Relaxed structures: Pm-3n Mo3Ga(110) on I-42d CuAlSe2(101)

3 cells of Mo3Ga(110) on 3 of CuAlSe2(101), with [1-10] along [11-1]; the film is strained by +3.0% and −3.0% in the plane and +0.5% along its normal. The learned potential PET-MAD placed the film on the substrate, for up to three pairs of terminations. DFT then relaxed up to 6 Å on each side of the interface, with the rest of the substrate held and the rest of the film rigid, and the same atoms of each slab alone.

The interface (30 Al, 30 Cu, 24 Ga, 72 Mo and 60 Se atoms), relaxed in r2SCAN+rVV10:
216
Lattice="-2.7877 6.1718 0 -13.9382 -6.1718 0 0 0 51.2" pbc="T T F"
Se -15.317 -0.845 6.777
Se -9.741 -0.845 6.777
Se -4.166 -0.845 6.777
Se -12.588 -3.244 7.737
Se -9.8 2.928 7.737
Se -4.225 2.928 7.737
Al -14.384 0.839 8.024
Al -8.809 0.839 8.024
Al -3.233 0.839 8.024
Al -11.143 -1.52 8.524
Al -5.568 -1.52 8.524
Al -2.78 4.652 8.524
Se -12.444 0.416 9.279
Se -6.868 0.416 9.279
Se -1.293 0.416 9.279
Cu -13.763 -3.869 9.719
Cu -10.975 2.303 9.719
Cu -5.4 2.303 9.719
Se -15.343 -2.104 10.433
Se -9.768 -2.104 10.433
Se -6.98 4.068 10.433
Cu -13.98 -0.21 11.008
Cu -8.405 -0.21 11.008
Cu -2.83 -0.21 11.008
Se -12.535 -4.495 11.705
Se -9.747 1.677 11.705
Se -4.172 1.677 11.705
Al -11.151 -2.642 12.301
Al -8.363 3.53 12.301
Al -2.788 3.53 12.301
Se -12.533 -0.784 12.923
Se -6.958 -0.784 12.923
Se -4.17 5.387 12.923
Al -13.938 -5.098 13.544
Al -11.151 1.073 13.544
Al -5.575 1.073 13.544
Se -9.757 -3.246 14.156
Se -6.969 2.926 14.156
Se -1.394 2.926 14.156
Cu -13.938 -1.383 14.788
Cu -8.363 -1.383 14.788
Cu -5.575 4.789 14.788
Se -15.344 0.475 15.41
Se -9.768 0.475 15.41
Se -4.193 0.475 15.41
Cu -11.151 -3.839 16.032
Cu -8.363 2.333 16.032
Cu -2.788 2.333 16.032
Se -12.544 -1.976 16.664
Se -6.969 -1.976 16.664
Se -4.181 4.195 16.664
Al -11.151 -0.124 17.275
Al -5.575 -0.124 17.275
Al -2.788 6.048 17.275
Se -12.533 1.734 17.897
Se -6.958 1.734 17.897
Se -1.382 1.734 17.897
Al -13.938 -2.58 18.519
Al -8.363 -2.58 18.519
Al -5.575 3.592 18.519
Se -15.332 -0.728 19.13
Se -9.757 -0.728 19.13
Se -4.181 -0.728 19.13
Cu -13.938 1.135 19.762
Cu -8.363 1.135 19.762
Cu -2.788 1.135 19.762
Se -12.556 -3.179 20.384
Se -9.768 2.993 20.384
Se -4.193 2.993 20.384
Cu -11.151 -1.321 21.006
Cu -5.575 -1.321 21.006
Cu -2.788 4.851 21.006
Se -12.544 0.542 21.638
Se -6.969 0.542 21.638
Se -1.394 0.542 21.638
Al -13.938 -3.777 22.249
Al -11.151 2.394 22.249
Al -5.575 2.394 22.249
Se -15.321 -1.92 22.871
Se -9.745 -1.92 22.871
Se -6.958 4.252 22.871
Al -13.938 -0.062 23.493
Al -8.363 -0.062 23.493
Al -2.788 -0.062 23.493
Se -12.544 -4.381 24.105
Se -9.757 1.791 24.105
Se -4.181 1.791 24.105
Cu -11.151 -2.518 24.736
Cu -8.363 3.654 24.736
Cu -2.788 3.654 24.736
Se -12.556 -0.66 25.358
Se -6.98 -0.66 25.358
Se -4.193 5.511 25.358
Cu -13.952 -4.989 25.929
Cu -5.821 1.416 25.949
Cu -11.166 1.195 25.967
Se -9.762 -3.087 26.529
Se -15.254 -3.094 26.581
Se -7.249 3.119 26.894
Al -5.687 4.834 27.083
Al -13.957 -1.22 27.219
Al -8.505 -1.076 27.176
Se -4.028 0.662 27.447
Se -12.601 -5.575 27.831
Se -9.732 0.806 27.803
Al -11.138 -3.728 28.334
Al -2.787 2.413 28.333
Se -4.106 4.335 28.924
Se -7.738 -2.117 29.226
Se -12.688 -2.045 29.223
Cu -10.45 -0.794 29.359
Se -6.082 1.201 29.537
Cu -13.911 -6.096 29.846
Al -8.108 3.31 29.766
Se -12.887 1.522 30.278
Se -1.886 1.503 30.468
Cu -9.875 1.26 30.568
Cu -5.56 3.388 30.631
Cu -14.676 -0.785 30.738
Cu -6.41 -0.843 30.726
Mo -11.983 -0.617 31.432
Mo -13.551 -3.276 31.469
Mo -9.036 -1.321 31.5
Mo -4.455 0.866 31.512
Mo -2.94 3.891 31.466
Mo -7.431 1.607 31.595
Mo -4.498 -1.832 32.439
Mo -13.763 -5.986 32.498
Mo -11.486 -4.894 32.459
Mo -9.076 -3.903 32.485
Mo -6.798 -2.914 32.477
Mo -2.161 -0.802 32.472
Mo -14.352 -1.635 33.124
Mo -9.698 0.43 33.11
Mo -2.052 2.049 33.082
Mo -5.077 2.533 33.138
Mo -11.311 -2.158 33.157
Mo -6.7 -0.056 33.217
Ga -13.34 -3.897 34.133
Ga -8.675 -1.841 34.137
Ga -12.368 0.15 34.072
Ga -4.034 0.242 34.119
Ga -3.078 4.282 34.129
Ga -7.726 2.25 34.167
Mo -10.639 -3.68 34.974
Mo -6.008 -1.591 34.994
Mo -15.038 -0.084 34.978
Mo -1.376 0.493 34.967
Mo -10.389 1.966 34.987
Mo -5.748 4.067 34.981
Mo -15.168 -2.886 35.848
Mo -12.842 -1.864 35.843
Mo -3.553 2.262 35.849
Mo -10.524 -0.836 35.858
Mo -8.206 0.188 35.867
Mo -5.876 1.23 35.867
Mo -12.962 -4.694 36.719
Mo -8.316 -2.642 36.727
Mo -3.669 -0.574 36.723
Mo -12.725 0.958 36.721
Mo -8.082 3.028 36.739
Mo -3.438 5.09 36.715
Ga -10.986 -2.893 37.599
Ga -14.703 -0.834 37.599
Ga -6.34 -0.835 37.599
Ga -10.057 1.224 37.599
Ga -1.694 1.222 37.599
Ga -5.411 3.281 37.599
Mo -13.654 -3.155 38.48
Mo -9.008 -1.098 38.48
Mo -12.035 -0.569 38.478
Mo -4.362 0.959 38.48
Mo -7.389 1.488 38.478
Mo -2.743 3.545 38.478
Mo -13.775 -5.978 39.352
Mo -11.452 -4.95 39.355
Mo -9.129 -3.921 39.352
Mo -6.806 -2.893 39.355
Mo -4.483 -1.864 39.352
Mo -2.159 -0.835 39.355
Mo -11.33 -2.124 40.226
Mo -14.355 -1.598 40.225
Mo -6.684 -0.066 40.226
Mo -9.709 0.459 40.225
Mo -2.038 1.991 40.226
Mo -5.063 2.517 40.225
Ga -13.307 -3.919 41.079
Ga -8.661 -1.862 41.079
Ga -12.376 0.197 41.079
Ga -4.015 0.196 41.079
Ga -7.73 2.254 41.079
Ga -3.084 4.311 41.079
Mo -10.61 -3.719 41.991
Mo -5.964 -1.662 41.991
Mo -15.074 -0.001 41.992
Mo -1.317 0.395 41.991
Mo -10.428 2.056 41.992
Mo -5.782 4.113 41.992
Mo -15.166 -2.888 42.765
Mo -12.842 -1.862 42.769
Mo -10.52 -0.831 42.765
Mo -8.196 0.196 42.769
Mo -5.874 1.226 42.765
Mo -3.55 2.253 42.769
Mo -13.018 -4.574 43.71
Mo -8.372 -2.517 43.71
Mo -3.726 -0.46 43.71
Mo -12.661 0.853 43.713
Mo -8.015 2.91 43.713
Mo -3.369 4.967 43.713
Ga -10.978 -2.903 44.487
Ga -14.696 -0.817 44.487
Ga -6.332 -0.846 44.487
Ga -10.05 1.24 44.487
Ga -1.686 1.212 44.487
Ga -5.404 3.297 44.487

The strained slab of Pm-3n Mo3Ga(110) alone (24 Ga and 72 Mo atoms), relaxed in r2SCAN+rVV10:
96
Lattice="-2.7877 6.1718 0 -13.9382 -6.1718 0 0 0 25.92" pbc="T T F"
Mo -13.599 -3.346 6.521
Mo -8.944 -1.243 6.518
Mo -12.068 -0.364 6.518
Mo -4.303 0.791 6.518
Mo -7.47 1.653 6.516
Mo -2.833 3.715 6.52
Mo -13.783 -5.979 7.428
Mo -11.463 -4.95 7.426
Mo -9.144 -3.909 7.425
Mo -6.814 -2.888 7.425
Mo -4.497 -1.859 7.425
Mo -2.172 -0.831 7.427
Mo -11.357 -2.092 7.988
Mo -14.355 -1.63 7.987
Mo -6.708 -0.039 7.995
Mo -9.718 0.438 7.997
Mo -2.06 2.02 7.995
Mo -5.068 2.489 7.996
Ga -13.328 -3.89 9.081
Ga -8.686 -1.829 9.08
Ga -12.383 0.17 9.081
Ga -4.038 0.225 9.08
Ga -7.737 2.227 9.078
Ga -3.09 4.283 9.08
Mo -10.668 -3.621 9.895
Mo -6.019 -1.566 9.898
Mo -15.045 -0.101 9.894
Mo -1.374 0.492 9.897
Mo -10.402 1.966 9.899
Mo -5.755 4.017 9.897
Mo -15.178 -2.89 10.79
Mo -12.857 -1.858 10.796
Mo -10.533 -0.831 10.79
Mo -8.21 0.198 10.796
Mo -5.889 1.226 10.79
Mo -3.564 2.254 10.796
Mo -12.971 -4.693 11.647
Mo -8.326 -2.635 11.647
Mo -3.679 -0.578 11.647
Mo -12.742 0.974 11.646
Mo -8.096 3.03 11.646
Mo -3.45 5.088 11.646
Ga -10.998 -2.89 12.524
Ga -14.715 -0.831 12.524
Ga -6.352 -0.832 12.524
Ga -10.069 1.227 12.524
Ga -1.706 1.225 12.524
Ga -5.423 3.284 12.524
Mo -13.666 -3.152 13.405
Mo -9.02 -1.095 13.405
Mo -12.047 -0.566 13.403
Mo -4.374 0.962 13.405
Mo -7.401 1.491 13.403
Mo -2.755 3.548 13.403
Mo -13.787 -5.975 14.277
Mo -11.464 -4.947 14.28
Mo -9.141 -3.918 14.277
Mo -6.817 -2.89 14.28
Mo -4.495 -1.861 14.277
Mo -2.171 -0.832 14.28
Mo -11.342 -2.121 15.151
Mo -14.367 -1.595 15.15
Mo -6.696 -0.064 15.151
Mo -9.721 0.462 15.15
Mo -2.05 1.994 15.151
Mo -5.075 2.519 15.15
Ga -13.319 -3.916 16.004
Ga -8.673 -1.859 16.004
Ga -12.388 0.199 16.004
Ga -4.027 0.198 16.004
Ga -7.742 2.257 16.004
Ga -3.096 4.314 16.004
Mo -10.622 -3.716 16.916
Mo -5.976 -1.659 16.916
Mo -15.086 0.002 16.917
Mo -1.329 0.398 16.916
Mo -10.44 2.059 16.917
Mo -5.794 4.116 16.917
Mo -15.178 -2.885 17.69
Mo -12.854 -1.859 17.694
Mo -10.532 -0.828 17.69
Mo -8.208 0.198 17.694
Mo -5.886 1.229 17.69
Mo -3.562 2.256 17.694
Mo -13.03 -4.572 18.635
Mo -8.384 -2.514 18.635
Mo -3.738 -0.457 18.635
Mo -12.673 0.856 18.638
Mo -8.027 2.913 18.638
Mo -3.381 4.97 18.638
Ga -10.99 -2.9 19.412
Ga -14.709 -0.815 19.412
Ga -6.344 -0.843 19.412
Ga -10.062 1.243 19.412
Ga -1.698 1.215 19.412
Ga -5.416 3.3 19.412

The interface (30 Al, 30 Cu, 24 Ga, 72 Mo and 60 Se atoms), relaxed in r2SCAN+rVV10:
216
Lattice="-2.7877 6.1718 0 -13.9382 -6.1718 0 0 0 51.2" pbc="T T F"
Se -12.922 1.656 6.751
Se -7.347 1.656 6.751
Se -1.771 1.656 6.751
Cu -14.055 -5.812 7.536
Cu -11.267 0.36 7.536
Cu -5.692 0.36 7.536
Cu -14.28 -3.264 8.088
Cu -8.704 -3.264 8.088
Cu -5.917 2.908 8.088
Se -15.204 -0.958 8.377
Se -9.628 -0.958 8.377
Se -4.053 -0.958 8.377
Al -13.839 1.017 8.829
Al -8.264 1.017 8.829
Al -2.689 1.017 8.829
Se -12.479 -3.329 9.59
Se -9.691 2.843 9.59
Se -4.116 2.843 9.59
Al -11.144 -1.414 10.183
Al -5.569 -1.414 10.183
Al -2.781 4.758 10.183
Se -12.547 0.419 10.8
Se -6.972 0.419 10.8
Se -1.397 0.419 10.8
Cu -13.939 -3.895 11.418
Cu -11.151 2.277 11.418
Cu -5.576 2.277 11.418
Se -15.344 -2.043 12.047
Se -9.768 -2.044 12.047
Se -6.98 4.128 12.047
Cu -13.938 -0.186 12.669
Cu -8.363 -0.186 12.669
Cu -2.788 -0.186 12.669
Se -12.544 -4.495 13.301
Se -9.757 1.677 13.301
Se -4.181 1.677 13.301
Al -11.151 -2.642 13.913
Al -8.363 3.53 13.913
Al -2.788 3.53 13.913
Se -12.533 -0.784 14.534
Se -6.958 -0.784 14.534
Se -4.17 5.387 14.534
Al -13.938 -5.098 15.156
Al -11.151 1.073 15.156
Al -5.575 1.073 15.156
Se -9.757 -3.246 15.768
Se -6.969 2.926 15.768
Se -1.394 2.926 15.768
Cu -13.938 -1.383 16.4
Cu -8.363 -1.383 16.4
Cu -5.575 4.789 16.4
Se -15.344 0.475 17.021
Se -9.768 0.475 17.021
Se -4.193 0.475 17.021
Cu -11.151 -3.839 17.643
Cu -8.363 2.333 17.643
Cu -2.788 2.333 17.643
Se -12.544 -1.976 18.275
Se -6.969 -1.976 18.275
Se -4.181 4.195 18.275
Al -11.151 -0.124 18.887
Al -5.575 -0.124 18.887
Al -2.788 6.048 18.887
Se -12.533 1.734 19.509
Se -6.958 1.734 19.509
Se -1.382 1.734 19.509
Al -13.938 -2.58 20.13
Al -8.363 -2.58 20.13
Al -5.575 3.592 20.13
Se -15.332 -0.728 20.742
Se -9.757 -0.728 20.742
Se -4.181 -0.728 20.742
Cu -13.938 1.135 21.374
Cu -8.363 1.135 21.374
Cu -2.788 1.135 21.374
Se -12.556 -3.179 21.996
Se -9.768 2.993 21.996
Se -4.193 2.993 21.996
Cu -11.151 -1.321 22.617
Cu -5.575 -1.321 22.617
Cu -2.788 4.851 22.617
Se -12.544 0.542 23.249
Se -6.969 0.542 23.249
Se -1.394 0.542 23.249
Al -13.938 -3.777 23.861
Al -11.151 2.394 23.861
Al -5.575 2.394 23.861
Se -15.321 -1.92 24.483
Se -9.745 -1.92 24.483
Se -6.958 4.252 24.483
Al -13.938 -0.062 25.105
Al -8.363 -0.062 25.105
Al -2.788 -0.062 25.105
Se -12.492 -4.322 25.737
Se -4.154 1.818 25.684
Se -9.86 1.696 25.75
Cu -8.362 3.453 26.231
Cu -2.814 3.717 26.32
Cu -11.077 -2.437 26.516
Se -6.861 -0.797 26.821
Se -1.326 -0.514 26.882
Se -12.59 -0.619 27.065
Cu -5.675 1.218 27.413
Cu -14.008 -4.69 27.562
Cu -11.21 1.212 27.912
Se -6.938 3.116 28.171
Se -1.633 3.112 28.294
Al -2.996 -1.046 28.473
Se -9.904 -3.152 28.556
Al -8.429 -1.314 28.564
Al -13.472 -2.006 28.889
Se -9.016 0.912 28.926
Se -4.336 0.705 29.368
Se -13.171 -5.705 29.668
Se -4.501 4.409 30.324
Al -6.826 2.163 30.509
Al -11.949 -3.917 30.609
Al -15.652 -2.074 30.622
Se -7.288 -2.064 30.697
Se -11.38 0.039 30.731
Mo -9.917 -2.501 31.439
Mo -13.101 -1.728 31.462
Mo -5.334 -0.372 31.49
Mo -8.759 0.487 31.459
Mo -0.901 1.549 31.459
Mo -3.936 2.194 31.483
Mo -15.329 0.006 32.369
Mo -6.075 4.093 32.444
Mo -13.05 1.051 32.475
Mo -10.714 2.053 32.458
Mo -8.358 3.043 32.474
Mo -3.694 5.139 32.551
Mo -7.798 -1.275 33.145
Mo -6.164 1.252 33.102
Mo -1.505 3.262 33.145
Mo -12.48 -3.37 33.185
Mo -10.807 -0.818 33.164
Mo -3.121 0.716 33.172
Ga -14.396 -5.148 34.14
Ga -9.788 -3.054 34.12
Ga -13.488 -1.064 34.108
Ga -5.138 -1.029 34.134
Ga -8.835 0.961 34.131
Ga -4.179 3.017 34.107
Mo -11.737 -4.912 34.976
Mo -7.11 -2.832 34.974
Mo -16.118 -1.329 34.979
Mo -2.44 -0.808 34.968
Mo -11.51 0.743 34.971
Mo -6.857 2.78 34.97
Mo -13.939 -3.106 35.846
Mo -4.653 0.996 35.847
Mo -2.323 2.03 35.841
Mo -11.625 -2.079 35.851
Mo -9.298 -1.053 35.856
Mo -6.977 -0.026 35.852
Mo -9.411 -3.876 36.713
Mo -4.766 -1.834 36.712
Mo -13.82 -0.277 36.724
Mo -0.121 0.216 36.721
Mo -9.182 1.771 36.712
Mo -4.531 3.825 36.721
Ga -12.082 -4.145 37.592
Ga -7.435 -2.087 37.592
Ga -11.152 -0.028 37.592
Ga -2.789 -0.03 37.592
Ga -6.506 2.029 37.592
Ga -1.86 4.086 37.592
Mo -10.103 -2.35 38.473
Mo -13.13 -1.822 38.471
Mo -5.457 -0.293 38.473
Mo -8.484 0.236 38.471
Mo -0.811 1.764 38.473
Mo -3.838 2.293 38.471
Mo -15.334 -0.03 39.348
Mo -13.012 0.999 39.345
Mo -10.688 2.027 39.348
Mo -8.366 3.056 39.345
Mo -6.042 4.084 39.348
Mo -3.719 5.113 39.345
Mo -12.425 -3.376 40.219
Mo -7.779 -1.319 40.219
Mo -10.804 -0.793 40.218
Mo -3.133 0.739 40.219
Mo -6.158 1.264 40.218
Mo -1.512 3.322 40.218
Ga -9.757 -3.114 41.072
Ga -13.471 -1.056 41.072
Ga -5.11 -1.057 41.072
Ga -8.825 1.002 41.072
Ga -0.464 1.001 41.072
Ga -4.179 3.059 41.072
Mo -11.705 -4.972 41.984
Mo -7.059 -2.914 41.984
Mo -2.413 -0.857 41.984
Mo -11.523 0.804 41.985
Mo -6.877 2.861 41.985
Mo -2.231 4.918 41.985
Mo -13.937 -3.114 42.762
Mo -11.615 -2.083 42.758
Mo -9.291 -1.057 42.762
Mo -6.969 -0.026 42.758
Mo -4.645 1.001 42.762
Mo -2.323 2.032 42.758
Mo -9.467 -3.769 43.703
Mo -4.821 -1.712 43.703
Mo -13.757 -0.399 43.706
Mo -0.175 0.345 43.703
Mo -9.111 1.658 43.706
Mo -4.464 3.715 43.706
Ga -12.073 -4.155 44.48
Ga -7.427 -2.098 44.48
Ga -11.146 -0.012 44.48
Ga -2.781 -0.041 44.48
Ga -6.5 2.045 44.48
Ga -1.853 4.102 44.48

The interface (30 Al, 30 Cu, 24 Ga, 72 Mo and 60 Se atoms), relaxed in r2SCAN+rVV10:
216
Lattice="-2.7877 6.1718 0 -13.9382 -6.1718 0 0 0 51.84" pbc="T T F"
Se -15.317 -0.845 6.733
Se -9.741 -0.845 6.733
Se -4.166 -0.845 6.733
Se -12.588 -3.244 7.693
Se -9.8 2.928 7.693
Se -4.225 2.928 7.693
Al -14.384 0.839 7.979
Al -8.809 0.839 7.979
Al -3.233 0.839 7.979
Al -11.143 -1.52 8.48
Al -5.568 -1.52 8.48
Al -2.78 4.652 8.48
Se -12.444 0.416 9.235
Se -6.868 0.416 9.235
Se -1.293 0.416 9.235
Cu -13.763 -3.869 9.675
Cu -10.975 2.303 9.675
Cu -5.4 2.303 9.675
Se -15.343 -2.104 10.388
Se -9.768 -2.104 10.388
Se -6.98 4.068 10.388
Cu -13.98 -0.21 10.964
Cu -8.405 -0.21 10.964
Cu -2.83 -0.21 10.964
Se -12.535 -4.495 11.66
Se -9.747 1.677 11.66
Se -4.172 1.677 11.66
Al -11.151 -2.642 12.257
Al -8.363 3.53 12.257
Al -2.788 3.53 12.257
Se -12.533 -0.784 12.878
Se -6.958 -0.784 12.878
Se -4.17 5.387 12.878
Al -13.938 -5.098 13.5
Al -11.151 1.073 13.5
Al -5.575 1.073 13.5
Se -9.757 -3.246 14.112
Se -6.969 2.926 14.112
Se -1.394 2.926 14.112
Cu -13.938 -1.383 14.744
Cu -8.363 -1.383 14.744
Cu -5.575 4.789 14.744
Se -15.344 0.475 15.365
Se -9.768 0.475 15.365
Se -4.193 0.475 15.365
Cu -11.151 -3.839 15.987
Cu -8.363 2.333 15.987
Cu -2.788 2.333 15.987
Se -12.544 -1.976 16.619
Se -6.969 -1.976 16.619
Se -4.181 4.195 16.619
Al -11.151 -0.124 17.231
Al -5.575 -0.124 17.231
Al -2.788 6.048 17.231
Se -12.533 1.734 17.852
Se -6.958 1.734 17.852
Se -1.382 1.734 17.852
Al -13.938 -2.58 18.474
Al -8.363 -2.58 18.474
Al -5.575 3.592 18.474
Se -15.332 -0.728 19.086
Se -9.757 -0.728 19.086
Se -4.181 -0.728 19.086
Cu -13.938 1.135 19.718
Cu -8.363 1.135 19.718
Cu -2.788 1.135 19.718
Se -12.556 -3.179 20.34
Se -9.768 2.993 20.34
Se -4.193 2.993 20.34
Cu -11.151 -1.321 20.961
Cu -5.575 -1.321 20.961
Cu -2.788 4.851 20.961
Se -12.544 0.542 21.593
Se -6.969 0.542 21.593
Se -1.394 0.542 21.593
Al -13.938 -3.777 22.205
Al -11.151 2.394 22.205
Al -5.575 2.394 22.205
Se -15.321 -1.92 22.827
Se -9.745 -1.92 22.827
Se -6.958 4.252 22.827
Al -13.938 -0.062 23.448
Al -8.363 -0.062 23.448
Al -2.788 -0.062 23.448
Se -12.544 -4.381 24.06
Se -9.757 1.791 24.06
Se -4.181 1.791 24.06
Cu -11.151 -2.518 24.692
Cu -8.363 3.654 24.692
Cu -2.788 3.654 24.692
Se -12.556 -0.66 25.314
Se -6.98 -0.66 25.314
Se -4.193 5.511 25.314
Cu -5.576 1.183 25.893
Cu -13.862 -5.015 26.04
Cu -11.139 1.171 25.958
Se -15.229 -3.033 26.489
Se -6.924 3.047 26.478
Se -9.85 -3.224 26.612
Al -8.426 -1.373 27.065
Al -2.836 -1.219 27.119
Al -13.915 -1.142 27.31
Se -4.19 0.647 27.752
Se -9.683 0.49 27.878
Se -12.622 -5.558 28.069
Al -2.915 2.634 28.135
Al -8.145 2.259 28.38
Al -11.216 -3.638 28.619
Se -6.778 -1.982 28.695
Se -4.266 4.423 28.97
Se -12.416 -1.601 29.141
Cu -5.327 -0.213 29.74
Cu -8.877 -0.679 29.94
Se -1.587 2.481 30.122
Se -6.754 1.893 30.327
Se -9.379 -4.041 30.369
Cu -16.607 -0.07 30.426
Cu -6.306 4.275 30.671
Ga -6.703 -1.739 31.327
Cu -10.592 0.348 31.34
Ga -11.632 -3.873 31.409
Cu -15.133 -1.713 31.432
Ga -2.257 0.144 31.41
Mo -9.288 -2.016 32.142
Mo -12.553 -1.388 32.098
Mo -14.081 -4.245 32.172
Mo -4.743 -0.099 32.22
Mo -8.047 0.553 32.167
Mo -3.21 2.7 32.202
Mo -12.397 1.316 33.035
Mo -14.698 0.266 33.113
Mo -10.014 2.393 33.122
Mo -7.71 3.364 33.08
Mo -3.116 5.419 33.119
Mo -5.375 4.391 33.225
Mo -11.829 -2.975 33.849
Mo -14.805 -2.567 33.848
Mo -10.232 -0.479 33.821
Mo -5.503 1.597 33.84
Mo -7.162 -0.96 33.874
Mo -2.517 1.114 33.883
Ga -9.158 -2.772 34.746
Ga -13.768 -4.84 34.799
Ga -12.85 -0.729 34.795
Ga -4.511 -0.72 34.806
Ga -8.196 1.3 34.784
Ga -3.526 3.365 34.842
Mo -6.463 -2.537 35.647
Mo -15.493 -1.003 35.65
Mo -10.881 1.067 35.64
Mo -11.106 -4.572 35.651
Mo -1.828 -0.467 35.676
Mo -6.234 3.096 35.658
Mo -13.308 -2.789 36.527
Mo -10.99 -1.761 36.517
Mo -8.67 -0.742 36.525
Mo -6.356 0.291 36.534
Mo -4.023 1.317 36.538
Mo -1.69 2.348 36.542
Mo -13.435 -5.614 37.395
Mo -8.789 -3.557 37.395
Mo -4.143 -1.5 37.395
Mo -13.195 0.028 37.395
Mo -8.549 2.086 37.395
Mo -3.903 4.143 37.395
Ga -11.456 -3.821 38.276
Ga -15.173 -1.762 38.276
Ga -6.81 -1.764 38.276
Ga -10.527 0.295 38.276
Ga -2.164 0.293 38.276
Ga -5.881 2.352 38.276
Mo -14.124 -4.085 39.155
Mo -9.478 -2.028 39.155
Mo -12.505 -1.499 39.156
Mo -4.832 0.029 39.155
Mo -7.859 0.558 39.156
Mo -3.213 2.615 39.156
Mo -14.708 0.304 40.021
Mo -12.39 1.329 40.018
Mo -10.062 2.361 40.021
Mo -7.744 3.386 40.018
Mo -5.416 4.419 40.021
Mo -3.098 5.444 40.018
Mo -11.798 -3.068 40.92
Mo -14.83 -2.529 40.882
Mo -7.152 -1.011 40.92
Mo -10.184 -0.472 40.882
Mo -2.506 1.046 40.92
Mo -5.538 1.586 40.882
Ga -13.79 -4.835 41.738
Ga -9.144 -2.777 41.738
Ga -12.863 -0.71 41.735
Ga -4.498 -0.72 41.738
Ga -8.217 1.347 41.735
Ga -3.571 3.404 41.735
Mo -15.554 -0.923 42.656
Mo -10.908 1.134 42.656
Mo -6.262 3.191 42.656
Mo -11.104 -4.61 42.798
Mo -6.458 -2.553 42.798
Mo -1.812 -0.496 42.798
Mo -13.353 -2.761 43.417
Mo -10.99 -1.719 43.414
Mo -8.707 -0.704 43.417
Mo -6.343 0.339 43.414
Mo -4.061 1.354 43.417
Mo -1.697 2.396 43.414
Mo -13.475 -5.545 44.299
Mo -8.829 -3.488 44.299
Mo -4.183 -1.43 44.299
Mo -13.116 -0.124 44.352
Mo -8.47 1.934 44.352
Mo -3.824 3.991 44.352
Ga -15.185 -1.729 45.193
Ga -10.539 0.328 45.193
Ga -5.893 2.385 45.193

The strained slab of Pm-3n Mo3Ga(110) alone (24 Ga and 72 Mo atoms), relaxed in r2SCAN+rVV10:
96
Lattice="-2.7877 6.1718 0 -13.9382 -6.1718 0 0 0 26.88" pbc="T T F"
Ga -11.459 -3.786 6.536
Ga -6.813 -1.728 6.537
Ga -2.166 0.33 6.536
Mo -14.055 -4.199 7.346
Mo -9.409 -2.143 7.346
Mo -4.763 -0.086 7.346
Mo -12.522 -1.446 7.402
Mo -7.87 0.615 7.402
Mo -3.214 2.676 7.402
Mo -14.7 0.369 8.307
Mo -12.436 1.375 8.305
Mo -10.055 2.426 8.307
Mo -7.79 3.432 8.305
Mo -5.409 4.483 8.307
Mo -3.145 5.489 8.305
Mo -14.828 -2.507 8.899
Mo -10.181 -0.449 8.898
Mo -5.535 1.608 8.898
Mo -11.827 -2.976 9.062
Mo -7.181 -0.918 9.062
Mo -2.535 1.139 9.062
Ga -13.796 -4.788 9.966
Ga -9.15 -2.73 9.967
Ga -12.852 -0.711 9.973
Ga -4.504 -0.673 9.966
Ga -8.206 1.347 9.973
Ga -3.56 3.404 9.973
Mo -11.113 -4.558 10.842
Mo -6.467 -2.501 10.842
Mo -15.508 -0.999 10.817
Mo -1.821 -0.444 10.842
Mo -10.862 1.058 10.817
Mo -6.215 3.115 10.817
Mo -13.311 -2.771 11.705
Mo -10.993 -1.744 11.701
Mo -8.665 -0.713 11.706
Mo -6.346 0.313 11.701
Mo -4.019 1.344 11.705
Mo -1.7 2.37 11.702
Mo -13.432 -5.597 12.563
Mo -8.786 -3.54 12.563
Mo -4.139 -1.482 12.563
Mo -13.191 0.046 12.563
Mo -8.545 2.103 12.563
Mo -3.899 4.16 12.563
Ga -11.453 -3.804 13.443
Ga -15.169 -1.745 13.444
Ga -6.807 -1.747 13.443
Ga -10.523 0.312 13.444
Ga -2.16 0.311 13.443
Ga -5.877 2.37 13.444
Mo -14.121 -4.068 14.322
Mo -9.475 -2.011 14.322
Mo -12.502 -1.482 14.324
Mo -4.829 0.047 14.322
Mo -7.856 0.575 14.324
Mo -3.21 2.632 14.324
Mo -14.705 0.321 15.189
Mo -12.387 1.346 15.186
Mo -10.059 2.379 15.189
Mo -7.74 3.404 15.186
Mo -5.413 4.436 15.189
Mo -3.094 5.461 15.186
Mo -11.795 -3.051 16.088
Mo -14.826 -2.512 16.05
Mo -7.149 -0.994 16.088
Mo -10.18 -0.454 16.05
Mo -2.503 1.063 16.088
Mo -5.534 1.603 16.05
Ga -13.786 -4.817 16.906
Ga -9.14 -2.76 16.906
Ga -12.86 -0.693 16.903
Ga -4.494 -0.703 16.906
Ga -8.214 1.364 16.903
Ga -3.567 3.422 16.903
Mo -15.55 -0.906 17.824
Mo -10.905 1.152 17.824
Mo -6.258 3.209 17.824
Mo -11.1 -4.593 17.966
Mo -6.454 -2.536 17.966
Mo -1.808 -0.479 17.966
Mo -13.35 -2.743 18.585
Mo -10.986 -1.701 18.581
Mo -8.704 -0.686 18.585
Mo -6.34 0.356 18.581
Mo -4.058 1.371 18.585
Mo -1.694 2.413 18.581
Mo -13.472 -5.528 19.467
Mo -8.826 -3.47 19.467
Mo -4.18 -1.413 19.467
Mo -13.112 -0.106 19.52
Mo -8.466 1.951 19.52
Mo -3.82 4.008 19.52
Ga -15.181 -1.712 20.361
Ga -10.535 0.345 20.361
Ga -5.889 2.403 20.361
